Relaxed structures: Fm-3m Pt(110) on P-3m1 ZrTe2(0001)

5 cells of Pt(110) on 4 of ZrTe2(0001), with [001] along [11-20]; the film is strained by +1.4% and −0.7% in the plane and −0.2% along its normal. The learned potential PET-MAD placed the film on the substrate, for up to three pairs of terminations. DFT then relaxed up to 6 Å on each side of the interface, with the rest of the substrate held and the rest of the film rigid, and the same atoms of each slab alone.

The interface (Pt45Te16Zr8), relaxed in r2SCAN+rVV10:
69
Lattice="3.9885 0 0 0 13.8166 0 0 0 38.4" pbc="T T F"
Te 1.988 1.147 7.574
Te 3.982 4.601 7.574
Te 1.988 8.055 7.574
Te 3.982 11.509 7.574
Zr 1.981 3.439 9.342
Zr 3.975 6.893 9.342
Zr 1.981 10.347 9.342
Zr 3.975 13.801 9.342
Te 3.977 2.299 11.104
Te 1.982 5.753 11.104
Te 3.977 9.207 11.104
Te 1.982 12.662 11.104
Te 1.995 1.092 14.143
Te 0.001 11.484 14.176
Te 0.001 4.874 14.38
Te 1.997 8.025 14.687
Zr 1.996 3.412 15.787
Zr 0.002 13.793 15.943
Zr 1.995 10.582 15.999
Zr 0.003 6.991 16.564
Te 0.002 2.308 17.539
Te 0.001 9.559 17.842
Te 1.997 12.813 17.896
Te 1.998 5.366 17.995
Pt 0.006 13.433 19.721
Pt 0.006 5.282 19.769
Pt 0.007 7.961 19.912
Pt 0.007 2.435 20.043
Pt 0.007 10.713 20.122
Pt 2.001 1.02 21.191
Pt 2.001 3.83 21.224
Pt 2.001 6.571 21.24
Pt 2.002 9.317 21.324
Pt 2.001 12.122 21.263
Pt 0.007 5.173 22.637
Pt 0.008 13.509 22.618
Pt 0.008 2.428 22.654
Pt 0.008 7.937 22.655
Pt 0.008 10.744 22.738
Pt 2.002 1.062 24.028
Pt 2.002 3.825 24.037
Pt 2.002 6.579 24.032
Pt 2.002 9.341 24.068
Pt 2.002 12.131 24.05
Pt 0.008 2.449 25.427
Pt 0.008 5.212 25.427
Pt 0.008 7.976 25.427
Pt 0.008 10.739 25.427
Pt 0.008 13.502 25.427
Pt 2.003 1.067 26.786
Pt 2.003 3.83 26.786
Pt 2.003 6.593 26.786
Pt 2.003 9.356 26.786
Pt 2.003 12.12 26.786
Pt 0.01 2.448 28.158
Pt 0.01 5.211 28.158
Pt 0.01 7.974 28.158
Pt 0.01 10.738 28.158
Pt 0.01 13.501 28.158
Pt 2.008 1.063 29.665
Pt 2.008 3.826 29.665
Pt 2.008 6.59 29.665
Pt 2.008 9.353 29.665
Pt 2.008 12.116 29.665
Pt 0.016 2.443 30.82
Pt 0.016 5.206 30.82
Pt 0.016 7.97 30.82
Pt 0.016 10.733 30.82
Pt 0.016 13.496 30.82

The strained slab of Fm-3m Pt(110) alone (Pt45), relaxed in r2SCAN+rVV10:
45
Lattice="3.9885 0 0 0 13.8166 0 0 0 24" pbc="T T F"
Pt 0.024 2.463 6.638
Pt 0.024 5.226 6.638
Pt 0.024 7.989 6.638
Pt 0.024 10.753 6.638
Pt 0.024 13.516 6.638
Pt 2.018 1.081 7.779
Pt 2.018 3.844 7.779
Pt 2.018 6.608 7.779
Pt 2.018 9.371 7.779
Pt 2.018 12.134 7.779
Pt 0.022 2.464 9.287
Pt 0.022 5.227 9.287
Pt 0.022 7.99 9.287
Pt 0.022 10.753 9.287
Pt 0.022 13.517 9.287
Pt 2.015 1.082 10.621
Pt 2.015 3.846 10.621
Pt 2.015 6.609 10.621
Pt 2.015 9.372 10.621
Pt 2.015 12.136 10.621
Pt 0.02 2.465 12.01
Pt 0.02 5.228 12.01
Pt 0.02 7.991 12.01
Pt 0.02 10.755 12.01
Pt 0.02 13.518 12.01
Pt 2.015 1.082 13.368
Pt 2.015 3.845 13.368
Pt 2.015 6.609 13.368
Pt 2.015 9.372 13.368
Pt 2.015 12.135 13.368
Pt 0.022 2.463 14.74
Pt 0.022 5.226 14.74
Pt 0.022 7.99 14.74
Pt 0.022 10.753 14.74
Pt 0.022 13.516 14.74
Pt 2.021 1.079 16.247
Pt 2.021 3.842 16.247
Pt 2.021 6.605 16.247
Pt 2.021 9.369 16.247
Pt 2.021 12.132 16.247
Pt 0.028 2.459 17.402
Pt 0.028 5.222 17.402
Pt 0.028 7.985 17.402
Pt 0.028 10.749 17.402
Pt 0.028 13.512 17.402
